Relaxed point defects in Sc2SiO5 (C2/c)

Each is one defect in a periodic cell, named by the atoms that it adds and removes. Nearby atoms may have rearranged, and its site needn't be the most stable one. Unless it was free, the lattice is the bulk crystal's, which may come from another functional.

One interstitial Ag atom (AgO60Sc24Si12, atomic moments summing to 0.8 μB), loosely relaxed in r2SCAN:
97
Lattice="-5.1363 0 8.54 -6.8322 9.6384 -0.0018 -6.8322 -9.6384 -0.0018" pbc="T T T"
Sc -7.516 -8.07 0.111
Sc -7.476 -1.699 0.108
Sc -7.547 4.762 0.107
O -3.053 3.731 0.524
O -3.103 -2.688 0.551
O -10.203 0.52 0.615
O -7.601 2.682 0.824
O -7.56 -3.817 0.915
O -7.591 9.035 0.875
O -6.13 -0.353 1.069
O -6.454 6.225 1.115
O -6.378 -6.611 1.154
O -9.392 -1.9 1.183
O -2.53 1.297 1.234
O -9.364 4.536 1.231
Sc -9.558 -3.985 1.306
Sc -2.714 -0.772 1.296
Sc -9.626 2.495 1.299
O -11.994 -1.172 1.537
O -5.041 2.261 1.523
O -5.03 -4.203 1.622
Si -10.456 -0.733 1.616
Si -3.453 2.585 1.596
Si -10.281 5.809 1.646
Ag -8.132 0.439 2.208
O -11.197 -4.205 2.623
Si -5.773 -0.721 2.621
Si -5.944 5.814 2.597
O -4.239 -1.169 2.691
O -11.181 2.258 2.728
Si -12.768 2.584 2.651
Sc -6.67 -3.983 2.937
Sc -13.509 -0.771 2.945
Sc -6.594 2.508 2.947
O -6.837 -1.893 3.047
O -13.695 1.297 3.012
O -6.863 4.543 3.014
O -9.842 -6.608 3.091
O -9.775 6.226 3.128
O -10.129 -0.403 3.182
O -8.67 -3.815 3.339
O -8.619 2.708 3.444
O -8.635 9.031 3.361
O -6.018 0.524 3.633
O -13.116 -2.683 3.692
O -13.171 3.732 3.719
Sc -8.71 -8.071 4.134
Sc -8.762 -1.726 4.143
Sc -8.68 4.767 4.143
Sc -10.109 -4.804 4.361
Sc -10.068 1.718 4.443
Sc -10.02 8.036 4.427
O -5.654 -3.762 4.797
O -5.662 2.66 4.85
O -12.562 -0.561 4.882
O -10.118 -9.046 5.174
O -10.148 -2.663 5.203
O -10.15 3.824 5.192
O -8.905 0.183 5.329
O -9.002 -6.25 5.392
O -8.939 6.561 5.428
O -11.919 -4.55 5.492
O -5.07 -1.341 5.537
Sc -12.142 -2.487 5.59
Sc -5.264 0.736 5.593
O -11.918 1.878 5.569
Sc -12.134 3.964 5.599
O -7.609 -2.254 5.836
Si -12.851 -5.815 5.913
Si -6.03 -2.613 5.87
Si -12.888 0.617 5.937
O -14.452 1.027 5.871
O -7.59 4.201 5.892
Si -8.479 0.612 6.844
Si -8.518 -5.817 6.879
Si -15.336 -2.611 6.916
O -6.914 1.021 6.913
O -13.777 4.198 6.9
O -13.756 -2.253 6.955
Sc -9.227 -2.49 7.202
Sc -16.097 0.734 7.196
O -9.451 1.874 7.207
Sc -9.237 3.961 7.191
O -9.45 -4.553 7.303
O -16.295 -1.34 7.254
O -12.368 -6.251 7.4
O -12.422 6.55 7.353
O -12.464 0.187 7.451
O -11.244 -9.041 7.606
O -11.22 -2.648 7.598
O -11.221 3.811 7.604
O -8.811 -0.561 7.905
O -15.699 2.655 7.941
O -15.716 -3.764 7.985
Sc -11.261 -4.802 8.428
Sc -11.292 1.699 8.356
Sc -11.346 8.034 8.35

One interstitial Ag atom (AgO60Sc24Si12, charge +2, atomic moments summing to 0.9 μB), loosely relaxed in r2SCAN:
97
Lattice="-5.1363 0 8.54 -6.8322 9.6384 -0.0018 -6.8322 -9.6384 -0.0018" pbc="T T T"
Sc -7.555 4.954 0.036
Sc -7.503 -8.044 0.135
Sc -7.512 -1.738 0.066
O -3.035 -2.674 0.522
O -3.085 3.753 0.531
O -10.126 0.572 0.615
O -7.556 -3.813 0.927
O -7.672 2.419 0.91
O -7.564 9.078 0.912
O -9.387 -1.899 1.124
O -6.311 -6.605 1.159
O -6.386 -0.319 1.166
O -2.521 1.329 1.231
O -9.309 4.562 1.229
O -6.477 6.299 1.158
Sc -9.566 -3.975 1.329
Sc -2.701 -0.738 1.299
Sc -9.781 2.593 1.261
O -5.06 2.24 1.482
O -4.993 -4.186 1.613
O -11.935 -1.097 1.633
Si -10.389 -0.704 1.587
Si -3.47 2.592 1.59
Si -10.251 5.845 1.627
Ag -8.116 0.678 2.129
O -11.241 -4.186 2.649
O -4.298 -1.098 2.628
Si -5.983 5.845 2.634
Si -5.844 -0.705 2.675
Si -12.765 2.592 2.67
O -11.175 2.239 2.777
Sc -6.667 -3.975 2.934
Sc -13.533 -0.738 2.961
O -13.715 1.329 3.029
Sc -6.453 2.593 2.998
O -6.925 4.562 3.031
O -9.925 -6.606 3.102
O -6.846 -1.899 3.139
O -9.848 -0.316 3.095
O -9.756 6.299 3.103
O -8.677 -3.814 3.335
O -8.563 2.418 3.346
O -8.67 9.078 3.349
O -6.108 0.572 3.645
O -13.199 -2.675 3.738
O -13.148 3.753 3.73
Sc -8.731 -8.044 4.126
Sc -8.722 -1.738 4.195
Sc -8.679 4.954 4.225
Sc -10.12 -4.783 4.374
Sc -10.065 8.1 4.389
Sc -10.076 1.696 4.53
O -5.633 -3.744 4.809
O -12.468 -0.509 4.83
O -5.67 2.697 4.888
O -10.106 3.816 5.132
O -10.136 -9.022 5.182
O -10.147 -2.65 5.199
O -8.975 -6.227 5.368
O -8.934 0.142 5.378
O -11.926 -4.522 5.511
O -5.089 -1.295 5.474
O -9.021 6.62 5.453
Sc -12.132 -2.457 5.586
Sc -5.281 0.76 5.631
Sc -12.133 3.99 5.58
O -11.913 1.909 5.652
O -14.445 0.997 5.85
Si -6.01 -2.576 5.862
O -7.595 -2.247 5.892
Si -12.878 0.61 5.924
O -7.603 4.254 5.907
Si -12.862 -5.772 5.953
Si -8.508 -5.772 6.848
Si -15.36 -2.577 6.94
O -13.775 -2.248 6.909
Si -8.493 0.611 6.877
O -13.767 4.253 6.893
O -6.924 0.997 6.95
Sc -9.238 -2.457 7.215
Sc -16.089 0.759 7.169
O -9.455 1.91 7.152
Sc -9.236 3.99 7.221
O -9.444 -4.522 7.29
O -16.281 -1.296 7.327
O -12.35 6.62 7.348
O -12.395 -6.227 7.433
O -12.436 0.14 7.422
O -11.234 -9.021 7.618
O -11.223 -2.651 7.602
O -11.263 3.818 7.666
O -15.701 2.697 7.912
O -15.737 -3.744 7.993
O -8.902 -0.51 7.97
Sc -11.294 1.698 8.267
Sc -11.25 -4.783 8.426
Sc -11.305 8.1 8.412

One interstitial S atom (O60SSc24Si12, charge -2), loosely relaxed in r2SCAN:
97
Lattice="-5.1363 0 8.54 -6.8322 9.6384 -0.0018 -6.8322 -9.6384 -0.0018" pbc="T T T"
Sc -6.177 1.453 0.05
Sc -7.563 4.82 0.046
Sc -7.575 -8.051 0.141
Sc -7.449 -1.625 0.222
O -3.189 -2.689 0.55
O -3.056 3.737 0.536
O -10.351 0.54 0.604
O -7.525 2.852 0.674
O -7.568 -3.768 0.908
O -5.55 -0.478 0.934
O -7.696 9.027 0.907
O -6.461 -6.568 1.145
O -6.473 6.224 1.134
O -2.603 1.296 1.242
O -9.389 4.516 1.164
Sc -9.565 -3.959 1.316
O -9.471 -1.891 1.35
Sc -2.894 -0.769 1.275
Sc -9.47 2.405 1.265
O -12.042 -1.144 1.548
O -5.042 -4.234 1.63
O -5.061 2.33 1.608
Si -3.472 2.615 1.627
Si -10.289 5.775 1.636
Si -10.503 -0.656 1.678
S -7.877 0.437 1.821
O -11.204 -4.208 2.631
Si -5.749 -0.668 2.57
O -11.188 2.326 2.63
Si -12.777 2.619 2.616
Si -5.961 5.789 2.611
O -4.225 -1.231 2.827
Sc -13.563 -0.776 2.937
Sc -6.655 -3.952 2.95
O -6.775 -1.901 2.95
O -13.695 1.318 2.984
Sc -6.674 2.398 2.968
O -6.846 4.501 3.049
O -9.793 -6.58 3.098
O -9.745 6.179 3.111
O -10.278 -0.257 3.24
O -8.659 -3.797 3.332
O -8.667 2.728 3.34
O -8.653 9.087 3.444
O -13.14 -2.696 3.697
O -5.849 0.535 3.671
O -13.173 3.755 3.704
Sc -8.758 -1.578 3.964
Sc -8.667 4.746 4.135
Sc -8.698 -8.063 4.16
Sc -10.113 1.694 4.326
Sc -10.095 -4.757 4.36
Sc -10.02 8.06 4.497
O -5.598 -3.723 4.824
O -5.678 2.69 4.839
O -12.647 -0.567 4.863
O -10.158 -2.545 5.129
O -10.122 -8.985 5.235
O -10.111 3.76 5.156
O -8.851 0.308 5.275
O -9.021 -6.241 5.385
O -8.902 6.56 5.443
O -11.916 -4.508 5.484
O -11.928 1.876 5.473
Sc -12.147 -2.438 5.617
O -5.076 -1.296 5.604
Sc -5.267 0.781 5.61
Sc -12.092 3.974 5.585
O -7.638 -2.228 5.67
Si -12.844 -5.783 5.904
Si -6.066 -2.563 5.858
Si -12.876 0.631 5.919
O -14.441 1.053 5.92
O -7.588 4.211 5.904
Si -8.478 0.684 6.815
O -13.784 4.24 6.828
Si -8.512 -5.802 6.861
Si -15.333 -2.599 6.939
O -6.936 1.183 6.905
O -13.761 -2.21 7.043
Sc -9.226 -2.467 7.119
O -9.46 -4.532 7.249
O -16.33 -1.339 7.223
Sc -16.131 0.757 7.219
Sc -9.262 3.946 7.195
O -9.526 1.833 7.328
O -12.332 -6.208 7.382
O -12.366 0.134 7.381
O -12.593 6.674 7.394
O -11.198 4.109 7.46
O -11.215 -2.622 7.589
O -11.292 -9.034 7.658
O -8.632 -0.603 7.763
O -15.665 2.674 7.93
O -15.698 -3.758 8.002
Sc -11.266 -4.745 8.418
Sc -11.417 8.089 8.368

One interstitial S atom (O60SSc24Si12), relaxed in r2SCAN:
97
Lattice="-5.1363 0 8.54 -6.8322 9.6384 -0.0018 -6.8322 -9.6384 -0.0018" pbc="T T T"
Sc -5.803 1.007 0.042
S -6.826 3.219 0.016
Sc -7.481 -8.051 0.124
Sc -7.577 -1.777 0.113
O -2.926 -2.745 0.531
O -9.961 0.512 0.533
O -3.244 3.743 0.604
O -7.529 9.121 0.947
O -7.604 -3.829 0.951
O -6.362 -6.594 1.151
O -6.317 -0.596 1.193
O -2.428 1.334 1.236
O -7.493 1.811 1.17
O -6.504 6.408 1.216
O -9.348 -1.91 1.317
Sc -9.46 2.405 1.341
O -9.36 4.502 1.264
Sc -9.607 -3.992 1.382
Sc -2.66 -0.73 1.379
O -5.04 -4.113 1.6
O -11.835 -0.972 1.662
Si -10.261 -0.605 1.656
Si -3.429 2.543 1.67
Si -10.28 5.794 1.655
O -4.902 1.905 1.768
O -11.149 2.227 2.644
Si -12.727 2.592 2.639
O -11.251 -4.191 2.674
O -4.305 -1.076 2.697
Si -6.002 5.822 2.653
Si -5.896 -0.753 2.75
Sc -6.699 -3.981 2.977
Sc -13.468 -0.745 2.966
O -13.676 1.334 3.048
Sc -6.624 2.434 2.957
O -9.76 -6.576 3.123
O -9.762 -0.104 3.112
O -6.883 4.53 3.073
O -9.787 6.246 3.128
O -6.869 -1.957 3.241
O -8.693 -3.85 3.388
O -8.632 2.663 3.384
O -8.635 9.036 3.353
O -6.278 0.505 3.695
O -13.1 3.763 3.695
O -13.16 -2.67 3.756
Sc -8.657 -8.034 4.184
Sc -8.746 -1.609 4.162
Sc -8.713 4.74 4.16
Sc -10.129 -4.815 4.389
Sc -10.072 1.695 4.409
Sc -10.039 8.05 4.408
O -12.45 -0.526 4.809
O -5.677 -3.709 4.877
O -5.672 2.674 4.873
O -10.091 -9.003 5.185
O -10.147 -2.599 5.215
O -10.155 3.777 5.189
O -5.086 -1.248 5.333
O -9.003 0.187 5.444
O -9.023 -6.272 5.45
O -11.941 -4.533 5.527
O -11.903 1.911 5.5
O -9.02 6.546 5.456
Sc -12.145 -2.452 5.6
Sc -5.254 0.776 5.594
Sc -12.16 4.005 5.61
Si -6.058 -2.451 5.822
Si -12.887 -5.796 5.927
O -7.649 -2.127 5.877
Si -12.781 0.615 5.918
O -14.366 0.982 5.897
O -7.634 4.203 5.922
O -13.879 4.522 6.806
Si -8.522 -5.752 6.904
Si -15.355 -2.598 6.912
O -13.783 -2.225 6.903
Si -8.507 0.639 6.917
O -6.915 0.913 6.969
Sc -9.294 -2.477 7.192
Sc -16.01 0.784 7.191
Sc -9.317 4.027 7.227
O -9.524 -4.542 7.334
O -16.27 -1.298 7.261
O -9.426 1.932 7.309
O -12.424 -6.249 7.419
O -12.278 0.025 7.352
O -11.289 4.609 7.411
O -12.468 7.023 7.376
O -11.185 -9.011 7.618
O -11.258 -2.686 7.621
O -15.647 -3.722 8.032
O -9.023 -0.463 8.042
O -15.544 2.688 7.968
Sc -11.307 -4.788 8.445
Sc -12.984 5.424 8.529
Sc -11.213 8.208 8.457

One interstitial S atom (O60SSc24Si12, charge +2), loosely relaxed in r2SCAN:
97
Lattice="-5.1363 0 8.54 -6.8322 9.6384 -0.0018 -6.8322 -9.6384 -0.0018" pbc="T T T"
Sc -8.134 -7.18 0.035
Sc -7.445 -1.652 0.124
Sc -7.584 4.633 0.121
S -13.409 0.608 0.457
O -3.013 -2.678 0.56
O -10.033 0.516 0.577
O -2.974 3.701 0.573
O -7.323 8.81 0.668
O -7.549 -3.773 0.886
O -7.632 2.564 0.911
O -6.337 -0.163 1.122
O -6.581 -6.418 1.223
O -9.249 -1.873 1.22
O -9.379 4.495 1.241
O -6.427 5.996 1.207
Sc -2.691 -0.756 1.308
O -2.614 1.322 1.342
Sc -9.637 2.44 1.343
Sc -9.499 -3.902 1.382
O -5 -4.153 1.604
Si -10.263 -0.677 1.643
O -5.114 2.348 1.598
Si -10.248 5.812 1.632
O -11.759 -1.309 1.657
Si -3.544 2.616 1.712
O -11.161 -4.26 2.648
O -4.3 -0.993 2.621
Si -5.885 -0.641 2.605
O -11.281 2.232 2.642
Si -12.86 2.606 2.64
Si -5.914 5.695 2.73
Sc -6.635 -3.987 2.927
O -6.83 -1.907 2.987
Sc -13.385 -0.806 2.998
O -13.748 1.296 3.047
Sc -6.747 2.418 2.95
O -9.819 -0.179 3.12
O -9.792 6.236 3.124
O -9.86 -6.554 3.159
O -6.87 4.464 3.182
O -8.562 8.899 3.206
O -8.632 -3.794 3.319
O -8.728 2.6 3.346
O -13.096 -2.706 3.711
O -6.27 0.51 3.682
O -13.2 3.725 3.763
Sc -8.712 -8.004 4.144
Sc -8.623 -1.594 4.162
Sc -8.732 4.78 4.165
Sc -10.02 8.049 4.338
Sc -10.026 -4.76 4.391
Sc -10.119 1.594 4.355
O -5.634 -3.766 4.785
O -12.448 -0.547 4.831
O -5.696 2.66 4.834
O -10.104 -9.055 5.14
O -10.053 -2.567 5.185
O -10.147 3.83 5.225
O -11.904 -4.481 5.311
O -8.984 -6.279 5.415
O -8.906 0.221 5.406
O -8.95 6.578 5.415
O -5.009 -1.336 5.474
Sc -5.302 0.74 5.536
O -11.885 1.881 5.524
Sc -12.044 -2.454 5.603
Sc -12.156 3.961 5.591
Si -12.846 -5.713 5.784
O -14.403 0.982 5.832
Si -5.933 -2.609 5.879
O -7.504 -2.2 5.877
Si -12.826 0.617 5.896
O -7.601 4.244 5.915
Si -8.521 -5.83 6.9
Si -15.286 -2.622 6.885
Si -8.46 0.665 6.9
O -13.772 4.142 6.924
O -13.703 -2.349 6.96
O -6.909 1.164 6.955
Sc -9.134 -2.444 7.185
Sc -15.943 0.723 7.167
Sc -9.334 3.959 7.154
O -12.296 -5.991 7.293
O -9.399 -4.511 7.256
O -16.195 -1.32 7.276
O -12.268 6.455 7.326
O -12.412 0.146 7.389
O -9.421 1.905 7.352
O -11.189 -9.007 7.501
O -11.144 -2.608 7.612
O -11.258 3.731 7.635
O -8.751 -0.532 7.949
O -15.736 2.653 7.967
O -9.049 5.958 8.023
Sc -11.186 -4.642 8.417
Sc -11.303 1.632 8.41
Sc -10.874 7.395 8.469

One interstitial S atom (O60SSc24Si12, charge +4), loosely relaxed in r2SCAN:
97
Lattice="-5.1363 0 8.54 -6.8322 9.6384 -0.0018 -6.8322 -9.6384 -0.0018" pbc="T T T"
Sc -7.503 -1.448 0.075
Sc -7.576 4.672 0.145
O -0.714 -0.616 0.31
O -9.931 0.519 0.541
Sc -8.036 -6.577 0.614
O -3.037 -2.641 0.591
O -3.21 3.786 0.605
O -7.634 2.596 0.926
O -7.718 -4.498 1.026
O -6.13 -6.592 1.145
O -6.327 -0.108 1.087
O -9.293 -1.898 1.168
O -9.42 4.523 1.231
O -6.435 6.112 1.225
O -2.583 1.409 1.302
Sc -9.628 2.463 1.34
Sc -9.616 -3.897 1.432
Sc -2.805 -0.719 1.352
O -11.855 -1.078 1.528
O -5.064 -4.081 1.574
Si -10.268 -0.649 1.617
Si -10.296 5.835 1.64
O -5.149 2.26 1.671
Si -3.611 2.623 1.719
Si -5.936 -0.654 2.556
Si -12.707 2.509 2.645
O -11.195 -4.237 2.722
O -4.341 -0.942 2.669
O -11.168 2.065 2.726
Si -5.946 5.727 2.737
O -6.878 -1.944 2.833
Sc -6.675 -4.033 2.946
O -13.736 1.273 2.949
Sc -13.362 -0.791 3.017
Sc -6.785 2.436 2.964
O -9.794 -6.494 3.109
O -9.816 -0.252 3.122
O -8.531 8.787 3.076
O -6.893 4.487 3.15
O -9.877 6.207 3.156
O -8.677 -3.7 3.377
O -8.728 2.641 3.36
O -6.371 0.471 3.646
O -13.164 3.651 3.711
O -13.072 -2.694 3.752
Sc -8.62 -7.89 4.139
Sc -8.632 -1.64 4.167
Sc -8.741 4.775 4.17
Sc -9.965 8.003 4.309
Sc -10.055 1.596 4.402
Sc -10.044 -4.708 4.453
O -5.722 -3.791 4.785
O -12.479 -0.545 4.856
O -5.742 2.625 4.879
O -10.009 -9.038 5.043
O -10.153 3.854 5.244
O -10.097 -2.544 5.273
Sc -5.153 0.694 5.262
O -8.949 -6.229 5.404
O -4.983 -1.371 5.432
O -8.821 0.223 5.405
O -8.902 6.587 5.402
O -11.888 -4.535 5.49
O -11.845 1.888 5.523
Sc -12.095 -2.478 5.63
Sc -12.146 3.962 5.592
O -14.38 1.056 5.844
Si -12.875 -5.772 5.873
Si -5.949 -2.612 5.873
O -7.515 -2.177 5.916
Si -12.813 0.651 5.888
O -7.614 4.245 5.931
Si -8.482 -5.809 6.901
Si -15.292 -2.576 6.875
Si -8.492 0.608 6.921
O -13.742 4.166 6.947
O -13.716 -2.303 6.989
O -6.756 0.73 6.963
O -9.386 -4.499 7.246
Sc -9.17 -2.436 7.213
O -16.211 -1.258 7.198
Sc -15.919 0.773 7.157
Sc -9.318 4.007 7.167
O -9.288 1.942 7.326
O -12.253 6.465 7.314
O -11.284 -8.966 7.405
O -12.389 -6.14 7.391
O -12.396 0.204 7.386
O -11.243 3.736 7.665
O -11.231 -2.634 7.758
O -15.716 2.665 7.946
O -8.869 -0.517 7.987
O -9.111 6.041 8.013
S -5.703 0.728 8.206
Sc -11.14 -4.64 8.369
Sc -11.292 1.705 8.418
Sc -10.862 7.434 8.402

One interstitial S atom (O60SSc24Si12, charge -1, atomic moments summing to 0.8 μB), loosely relaxed in r2SCAN:
97
Lattice="-5.1363 0 8.54 -6.8322 9.6384 -0.0018 -6.8322 -9.6384 -0.0018" pbc="T T T"
Sc -7.524 -8.07 0.12
Sc -7.56 4.751 0.111
Sc -7.521 -1.62 0.198
O -3.093 -2.718 0.531
O -3.059 3.723 0.524
O -10.391 0.533 0.599
O -7.561 2.719 0.833
O -7.572 -3.793 0.916
O -7.595 9.032 0.875
O -5.988 -0.314 1.032
O -6.473 6.19 1.141
O -6.407 -6.592 1.158
O -9.499 -1.938 1.191
O -2.548 1.291 1.249
O -9.385 4.481 1.201
Sc -9.572 -3.985 1.307
Sc -2.719 -0.789 1.28
Sc -9.547 2.382 1.299
O -5.03 -4.216 1.609
O -12.02 -1.215 1.565
Si -10.486 -0.708 1.635
O -5.051 2.29 1.556
Si -3.462 2.59 1.612
Si -10.274 5.772 1.623
S -8.146 0.328 2.165
O -11.195 -4.215 2.638
Si -5.74 -0.704 2.607
Si -12.763 2.588 2.64
Si -5.951 5.773 2.622
O -4.208 -1.21 2.669
O -11.173 2.286 2.701
Sc -6.655 -3.986 2.94
O -6.728 -1.937 3.04
Sc -13.501 -0.789 2.965
O -13.678 1.29 3.002
Sc -6.688 2.385 2.954
O -6.842 4.484 3.044
O -9.812 -6.587 3.09
O -9.755 6.19 3.104
O -10.273 -0.345 3.225
O -8.654 -3.786 3.333
O -8.668 2.751 3.435
O -8.629 9.028 3.365
O -5.841 0.531 3.646
O -13.128 -2.716 3.715
O -13.168 3.721 3.725
Sc -8.703 -8.068 4.128
Sc -8.706 -1.62 4.052
Sc -8.667 4.76 4.146
Sc -10.083 -4.763 4.367
Sc -10.088 1.71 4.413
Sc -10.02 8.03 4.414
O -5.634 -3.774 4.813
O -12.6 -0.579 4.919
O -5.709 2.654 4.851
O -10.105 -9.039 5.173
O -10.136 -2.599 5.173
O -10.144 3.822 5.207
O -8.887 0.222 5.317
O -9.005 -6.243 5.392
O -8.921 6.578 5.423
O -11.9 -4.549 5.511
O -5.049 -1.344 5.541
O -11.914 1.864 5.55
Sc -12.13 -2.481 5.629
Sc -5.247 0.742 5.598
Sc -12.126 3.958 5.605
O -7.598 -2.228 5.783
Si -12.85 -5.811 5.912
Si -6.023 -2.607 5.866
O -14.455 1.049 5.871
O -7.587 4.221 5.909
Si -12.897 0.624 5.952
Si -8.471 0.622 6.839
Si -8.517 -5.812 6.88
Si -15.341 -2.605 6.923
O -6.912 1.041 6.918
O -13.779 4.215 6.888
O -13.763 -2.236 7.009
Sc -9.235 -2.48 7.16
O -16.311 -1.34 7.248
Sc -16.12 0.745 7.188
O -9.452 1.865 7.239
Sc -9.244 3.958 7.191
O -9.465 -4.547 7.282
O -12.362 -6.245 7.399
O -12.441 6.566 7.363
O -12.489 0.223 7.477
O -11.26 -9.033 7.607
O -11.228 -2.59 7.621
O -11.226 3.813 7.595
O -8.776 -0.577 7.876
O -15.662 2.655 7.942
O -15.739 -3.772 7.974
Sc -11.279 -4.769 8.424
Sc -11.269 1.692 8.388
Sc -11.342 8.024 8.367

One interstitial S atom (O60SSc24Si12, charge +1, atomic moments summing to 0.7 μB), loosely relaxed in r2SCAN:
97
Lattice="-5.1363 0 8.54 -6.8322 9.6384 -0.0018 -6.8322 -9.6384 -0.0018" pbc="T T T"
Sc -7.487 -1.625 0.12
Sc -7.57 4.646 0.086
O -3.137 -2.671 0.535
O -2.912 3.685 0.499
O -9.997 0.545 0.553
O -7.528 -3.727 0.917
O -7.594 2.611 0.922
O -6.362 -0.153 1.131
O -7.514 8.295 1.111
O -6.494 -6.452 1.174
O -9.324 -1.889 1.211
O -6.318 5.841 1.182
O -2.529 1.297 1.256
Sc -9.603 2.459 1.344
O -9.345 4.535 1.274
Sc -9.476 -3.95 1.368
Sc -2.716 -0.783 1.355
O -5.004 -4.19 1.638
O -11.815 -1.129 1.636
Si -10.273 -0.632 1.625
O -5.035 2.326 1.575
Si -3.446 2.6 1.633
Si -10.264 5.828 1.637
Si -5.917 -0.609 2.623
O -11.243 2.235 2.633
Si -12.823 2.608 2.611
O -11.129 -4.282 2.67
O -4.337 -0.969 2.658
Si -5.886 5.668 2.736
Sc -6.63 -3.954 2.948
Sc -6.706 2.458 2.935
O -6.86 -1.872 3.014
Sc -13.463 -0.788 2.993
O -13.715 1.3 2.973
O -9.776 -6.581 3.099
O -9.797 -0.158 3.1
O -9.772 6.318 3.099
O -6.866 4.478 3.228
O -8.627 -3.807 3.331
O -8.694 2.594 3.349
O -8.638 9.082 3.368
O -13.069 -2.696 3.664
O -6.291 0.561 3.681
O -13.166 3.741 3.724
Sc -8.702 -8.078 4.126
Sc -8.745 4.814 4.145
Sc -8.662 -1.599 4.16
Sc -10.028 -4.784 4.393
Sc -10.12 1.619 4.351
Sc -10.069 8.112 4.407
O -5.615 -3.732 4.79
O -5.659 2.727 4.833
O -12.507 -0.539 4.853
O -10.146 -9.028 5.18
O -10.084 -2.571 5.169
O -10.143 3.833 5.193
O -11.912 -4.453 5.327
O -9.011 -6.292 5.427
O -9.009 0.167 5.416
O -8.974 6.616 5.414
O -5.07 -1.284 5.487
Sc -5.313 0.818 5.537
O -11.925 1.894 5.486
Sc -12.066 -2.433 5.594
Sc -12.142 3.973 5.574
Si -12.876 -5.669 5.797
Si -5.948 -2.588 5.897
O -7.53 -2.218 5.879
Si -12.868 0.64 5.906
O -14.446 1.008 5.878
O -7.632 4.295 5.868
O -7.013 1.289 6.782
Si -8.523 -5.8 6.889
Si -15.321 -2.569 6.885
Si -8.508 0.679 6.87
O -13.777 4.191 6.886
O -13.735 -2.301 6.959
O -9.428 -4.494 7.237
Sc -9.174 -2.419 7.176
Sc -16.089 0.816 7.19
Sc -9.288 3.947 7.162
O -12.413 -5.895 7.336
O -16.247 -1.271 7.261
O -9.499 1.893 7.308
O -12.268 6.465 7.333
O -12.412 0.183 7.393
O -11.302 -8.451 7.533
O -11.181 -2.569 7.609
O -11.249 3.742 7.593
O -8.706 -0.509 7.948
O -15.876 -3.658 8.011
O -15.686 2.714 7.998
Sc -11.205 -4.638 8.427
S -5.346 -0.193 8.413
Sc -11.296 1.646 8.415
Sc -12.988 -7.432 8.525
Sc -10.859 7.356 8.535

One interstitial S atom (O60SSc24Si12, charge +3, atomic moments summing to 0.8 μB), loosely relaxed in r2SCAN:
97
Lattice="-5.1363 0 8.54 -6.8322 9.6384 -0.0018 -6.8322 -9.6384 -0.0018" pbc="T T T"
Sc -8.168 -7.101 0.035
Sc -7.457 -1.652 0.145
Sc -7.573 4.628 0.123
S -13.548 0.486 0.416
O -3.048 -2.667 0.576
O -10.002 0.532 0.568
O -2.983 3.716 0.577
O -7.419 8.772 0.583
O -7.55 -3.774 0.892
O -7.621 2.578 0.909
O -6.344 -0.154 1.133
O -6.588 -6.473 1.2
O -9.332 -1.882 1.207
O -9.365 4.51 1.248
O -6.401 6 1.207
Sc -2.786 -0.754 1.335
O -2.59 1.332 1.333
Sc -9.628 2.457 1.334
Sc -9.491 -3.901 1.402
O -5.005 -4.186 1.612
O -11.859 -1.13 1.576
Si -10.292 -0.643 1.635
O -5.107 2.332 1.598
Si -10.258 5.809 1.64
Si -3.543 2.615 1.714
Si -5.912 -0.637 2.617
O -11.279 2.216 2.617
Si -12.855 2.595 2.632
O -11.148 -4.258 2.65
O -4.328 -0.99 2.659
Si -5.901 5.687 2.733
Sc -6.635 -3.983 2.936
Sc -6.749 2.421 2.942
O -6.858 -1.902 2.982
O -13.73 1.273 3.033
Sc -13.405 -0.818 3.083
O -9.858 -0.196 3.129
O -9.807 6.242 3.131
O -9.857 -6.556 3.159
O -6.861 4.464 3.185
O -8.586 8.924 3.219
O -8.629 -3.792 3.326
O -8.728 2.602 3.336
O -13.063 -2.708 3.711
O -6.287 0.512 3.699
O -13.2 3.717 3.747
Sc -8.711 -8.003 4.139
Sc -8.732 4.769 4.147
Sc -8.629 -1.586 4.174
Sc -10.113 1.596 4.35
Sc -10.014 -4.762 4.4
Sc -10.018 8.026 4.359
O -5.631 -3.762 4.783
O -5.691 2.656 4.828
O -12.438 -0.561 4.862
O -10.107 -9.013 5.197
O -10.04 -2.567 5.202
O -10.152 3.831 5.209
O -11.897 -4.485 5.31
O -8.957 -6.272 5.404
O -8.873 0.241 5.404
O -8.91 6.566 5.395
O -5 -1.332 5.484
Sc -5.305 0.743 5.513
O -11.868 1.876 5.528
Sc -12.019 -2.465 5.623
Sc -12.163 3.955 5.585
Si -12.844 -5.714 5.771
O -14.383 0.985 5.815
Si -5.93 -2.607 5.88
O -7.497 -2.191 5.888
Si -12.807 0.618 5.911
O -7.599 4.233 5.909
Si -8.513 -5.821 6.894
Si -15.254 -2.626 6.863
Si -8.438 0.674 6.904
O -13.766 4.156 6.93
O -13.677 -2.368 6.973
O -6.872 1.158 6.987
Sc -15.887 0.732 7.147
Sc -9.34 3.957 7.128
O -9.401 -4.508 7.25
Sc -9.129 -2.441 7.192
O -16.163 -1.317 7.228
O -12.287 -5.992 7.284
O -12.243 6.453 7.32
O -12.42 0.152 7.408
O -9.392 1.917 7.356
O -11.165 -9.099 7.613
O -11.141 -2.598 7.634
O -11.253 3.728 7.626
O -8.752 -0.52 7.951
O -15.734 2.655 7.953
O -9.06 5.966 7.999
Sc -11.179 -4.628 8.412
Sc -11.296 1.638 8.406
Sc -10.8 7.315 8.424
